Relaxed surfaces of Al4Ga2O9 (C2/m)

Miller indices refer to the conventional cell with roughly a = 11.9 Å, b = 8.8 Å, c = 5.7 Å, beta = 104.1°. A slab's termination, or an adsorbate's site, needn't be the most stable one. Unless it was free, the lattice is the bulk crystal's, which may come from another functional.

A (100) slab with OH added as an adsorbate (16 Al, 8 Ga, 1 H and 37 O atoms, net moment 1 μB), relaxed in r2SCAN with the first 39 atoms held:
62
Lattice="5.6898 0 0 0 8.8184 0 0 0 23.7921" pbc="T T F"
O 0.178 0 5.828
O 2.66 0 5.809
O 0.224 2.931 5.781
O 2.615 2.931 5.763
O 0.224 5.887 5.781
O 2.615 5.888 5.763
Al 1.422 4.409 6.023
Al 1.423 1.452 6.055
Al 1.423 7.367 6.055
Al 4.26 0 6.64
Ga 4.261 2.93 6.616
Ga 4.261 5.888 6.616
O 4.246 1.423 7.693
O 4.248 4.409 7.723
O 4.246 7.395 7.693
O 1.444 4.409 7.823
O 1.444 1.42 7.867
O 1.444 7.399 7.867
Al 1.409 0 8.887
Ga 1.413 2.931 8.887
Ga 1.413 5.887 8.887
Al 4.324 1.456 9.563
Al 4.325 4.409 9.584
Al 4.324 7.362 9.563
O 2.982 0 9.749
O 5.523 0 9.669
O 5.482 2.933 9.698
O 5.482 5.886 9.698
O 3.027 2.948 9.781
O 3.027 5.871 9.781
O 4.127 1.461 11.511
O 4.172 4.409 11.543
O 4.127 7.357 11.511
O 1.672 1.477 11.594
O 1.631 4.409 11.623
O 1.672 7.342 11.594
Al 2.829 0 11.708
Al 2.83 2.953 11.729
Al 2.83 5.865 11.729
Ga 0.051 1.458 12.433
Al 0.055 4.412 12.394
Ga 0.051 7.362 12.433
O 0.02 2.994 13.422
O 0.029 5.827 13.419
O 0.02 0.002 13.54
O 2.918 2.999 13.588
O 2.91 5.822 13.586
O 2.904 8.813 13.566
Ga 2.834 1.487 14.627
Al 2.914 4.415 14.653
Ga 2.89 7.322 14.658
Al 0.073 2.998 15.231
Al 0.047 5.864 15.227
Al 0.06 8.799 15.415
O 1.229 1.528 15.484
O 4.49 1.54 15.491
O 1.306 4.422 15.461
O 4.512 4.41 15.483
O 1.256 7.317 15.524
O 4.519 7.285 15.51
O 5.319 0.398 17.223
H 4.5 8.754 17.457

A (100) slab with OH added as an adsorbate (16 Al, 8 Ga, 1 H and 37 O atoms, net moment 1 μB), relaxed in r2SCAN with the first 39 atoms held:
62
Lattice="5.6898 0 0 0 8.8184 0 0 0 23.7921" pbc="T T F"
O 0.178 0 5.828
O 2.66 0 5.809
O 0.224 2.931 5.781
O 2.615 2.931 5.763
O 0.224 5.887 5.781
O 2.615 5.888 5.763
Al 1.422 4.409 6.023
Al 1.423 1.452 6.055
Al 1.423 7.367 6.055
Al 4.26 0 6.64
Ga 4.261 2.93 6.616
Ga 4.261 5.888 6.616
O 4.246 1.423 7.693
O 4.248 4.409 7.723
O 4.246 7.395 7.693
O 1.444 4.409 7.823
O 1.444 1.42 7.867
O 1.444 7.399 7.867
Al 1.409 0 8.887
Ga 1.413 2.931 8.887
Ga 1.413 5.887 8.887
Al 4.324 1.456 9.563
Al 4.325 4.409 9.584
Al 4.324 7.362 9.563
O 2.982 0 9.749
O 5.523 0 9.669
O 5.482 2.933 9.698
O 5.482 5.886 9.698
O 3.027 2.948 9.781
O 3.027 5.871 9.781
O 4.127 1.461 11.511
O 4.172 4.409 11.543
O 4.127 7.357 11.511
O 1.672 1.477 11.594
O 1.631 4.409 11.623
O 1.672 7.342 11.594
Al 2.829 0 11.708
Al 2.83 2.953 11.729
Al 2.83 5.865 11.729
Ga 0.052 1.473 12.385
Al 0.054 4.426 12.427
Ga 0.051 7.318 12.435
O 0.022 2.983 13.415
O 0.035 0.006 13.457
O 0.021 5.82 13.493
O 2.906 0.009 13.554
O 2.916 2.976 13.592
O 2.9 5.827 13.604
Al 2.845 4.397 14.629
Ga 2.92 1.47 14.673
Ga 2.89 7.351 14.659
Al 0.081 2.908 15.21
Al 0.049 8.814 15.255
Al 0.04 5.902 15.38
O 1.266 1.463 15.505
O 4.562 1.477 15.525
O 1.285 4.348 15.468
O 4.464 4.331 15.459
O 1.256 7.365 15.52
O 4.526 7.4 15.479
O 5.293 5.535 17.196
H 0.194 4.841 17.53

A (100) slab with OH added as an adsorbate (16 Al, 8 Ga, 1 H and 37 O atoms, net moment 1 μB), relaxed in r2SCAN with the first 39 atoms held:
62
Lattice="5.6898 0 0 0 8.8184 0 0 0 23.7921" pbc="T T F"
O 0.178 0 5.828
O 2.66 0 5.809
O 0.224 2.931 5.781
O 2.615 2.931 5.763
O 0.224 5.887 5.781
O 2.615 5.888 5.763
Al 1.422 4.409 6.023
Al 1.423 1.452 6.055
Al 1.423 7.367 6.055
Al 4.26 0 6.64
Ga 4.261 2.93 6.616
Ga 4.261 5.888 6.616
O 4.246 1.423 7.693
O 4.248 4.409 7.723
O 4.246 7.395 7.693
O 1.444 4.409 7.823
O 1.444 1.42 7.867
O 1.444 7.399 7.867
Al 1.409 0 8.887
Ga 1.413 2.931 8.887
Ga 1.413 5.887 8.887
Al 4.324 1.456 9.563
Al 4.325 4.409 9.584
Al 4.324 7.362 9.563
O 2.982 0 9.749
O 5.523 0 9.669
O 5.482 2.933 9.698
O 5.482 5.886 9.698
O 3.027 2.948 9.781
O 3.027 5.871 9.781
O 4.127 1.461 11.511
O 4.172 4.409 11.543
O 4.127 7.357 11.511
O 1.672 1.477 11.594
O 1.631 4.409 11.623
O 1.672 7.342 11.594
Al 2.829 0 11.708
Al 2.83 2.953 11.729
Al 2.83 5.865 11.729
Ga 0.051 1.462 12.384
Al 0.056 4.396 12.401
Ga 0.051 7.33 12.4
O 0.03 2.967 13.406
O 0.017 5.816 13.417
O 5.686 8.814 13.452
O 2.916 3.027 13.623
O 2.913 5.841 13.604
O 2.891 8.816 13.568
Ga 2.868 1.492 14.645
Al 2.935 4.469 14.723
Ga 2.867 7.336 14.696
Al 0.015 2.882 15.206
Al 0.026 5.869 15.218
Al 0.011 8.801 15.249
O 1.257 4.35 15.409
O 4.509 1.45 15.523
O 1.221 1.46 15.504
O 4.578 4.339 15.458
O 4.518 7.332 15.526
O 1.189 7.361 15.456
O 2.628 5.493 16.587
H 3.035 4.814 17.146

A (100) slab (16 Al, 8 Ga and 36 O atoms), relaxed in HSE06+D4 with the first 39 atoms held:
60
Lattice="5.6898 0 0 0 8.8184 0 0 0 23.7921" pbc="T T F"
O 0.178 0 5.828
O 2.66 0 5.809
O 0.224 2.931 5.781
O 2.615 2.931 5.763
O 0.224 5.887 5.781
O 2.615 5.888 5.763
Al 1.422 4.409 6.023
Al 1.423 1.452 6.055
Al 1.423 7.367 6.055
Al 4.26 0 6.64
Ga 4.261 2.93 6.616
Ga 4.261 5.888 6.616
O 4.246 1.423 7.693
O 4.248 4.409 7.723
O 4.246 7.395 7.693
O 1.444 4.409 7.823
O 1.444 1.42 7.867
O 1.444 7.399 7.867
Al 1.409 0 8.887
Ga 1.413 2.931 8.887
Ga 1.413 5.887 8.887
Al 4.324 1.456 9.563
Al 4.325 4.409 9.584
Al 4.324 7.362 9.563
O 2.982 0 9.749
O 5.523 0 9.669
O 5.482 2.933 9.698
O 5.482 5.886 9.698
O 3.027 2.948 9.781
O 3.027 5.871 9.781
O 4.127 1.461 11.511
O 4.172 4.409 11.543
O 4.127 7.357 11.511
O 1.672 1.477 11.594
O 1.631 4.409 11.623
O 1.672 7.342 11.594
Al 2.829 0 11.708
Al 2.83 2.953 11.729
Al 2.83 5.865 11.729
Ga 0.052 1.479 12.392
Al 0.055 4.409 12.393
Ga 0.052 7.339 12.392
O 0.021 0 13.446
O 0.02 2.989 13.404
O 0.02 5.829 13.404
O 2.907 0 13.561
O 2.909 2.986 13.59
O 2.909 5.832 13.59
Al 2.895 4.409 14.633
Ga 2.894 1.48 14.656
Ga 2.894 7.338 14.656
Al 0.042 0 15.241
Al 0.041 2.957 15.21
Al 0.041 5.862 15.21
O 1.284 4.409 15.44
O 1.239 1.478 15.484
O 4.541 1.478 15.503
O 4.496 4.409 15.46
O 1.239 7.341 15.484
O 4.541 7.341 15.503

A (100) slab with OH added as an adsorbate (16 Al, 8 Ga, 1 H and 37 O atoms, net moment 1 μB), relaxed in HSE06+D4 with the first 39 atoms held:
62
Lattice="5.6898 0 0 0 8.8184 0 0 0 23.7921" pbc="T T F"
O 0.178 0 5.828
O 2.66 0 5.809
O 0.224 2.931 5.781
O 2.615 2.931 5.763
O 0.224 5.887 5.781
O 2.615 5.888 5.763
Al 1.422 4.409 6.023
Al 1.423 1.452 6.055
Al 1.423 7.367 6.055
Al 4.26 0 6.64
Ga 4.261 2.93 6.616
Ga 4.261 5.888 6.616
O 4.246 1.423 7.693
O 4.248 4.409 7.723
O 4.246 7.395 7.693
O 1.444 4.409 7.823
O 1.444 1.42 7.867
O 1.444 7.399 7.867
Al 1.409 0 8.887
Ga 1.413 2.931 8.887
Ga 1.413 5.887 8.887
Al 4.324 1.456 9.563
Al 4.325 4.409 9.584
Al 4.324 7.362 9.563
O 2.982 0 9.749
O 5.523 0 9.669
O 5.482 2.933 9.698
O 5.482 5.886 9.698
O 3.027 2.948 9.781
O 3.027 5.871 9.781
O 4.127 1.461 11.511
O 4.172 4.409 11.543
O 4.127 7.357 11.511
O 1.672 1.477 11.594
O 1.631 4.409 11.623
O 1.672 7.342 11.594
Al 2.829 0 11.708
Al 2.83 2.953 11.729
Al 2.83 5.865 11.729
Ga 0.05 1.461 12.413
Al 0.055 4.411 12.376
Ga 0.051 7.359 12.412
O 0.019 2.994 13.394
O 0.029 5.826 13.391
O 0.021 0.001 13.506
O 2.922 2.998 13.572
O 2.912 5.821 13.57
O 2.908 8.814 13.552
Ga 2.843 1.489 14.602
Al 2.915 4.413 14.624
Ga 2.891 7.321 14.629
Al 0.073 2.997 15.192
Al 0.048 5.863 15.189
O 1.23 1.527 15.442
O 1.305 4.421 15.425
O 4.513 4.409 15.448
Al 0.063 8.798 15.363
O 4.496 1.539 15.465
O 1.256 7.317 15.485
O 4.523 7.285 15.472
O 5.305 0.431 17.17
H 4.479 8.799 17.396
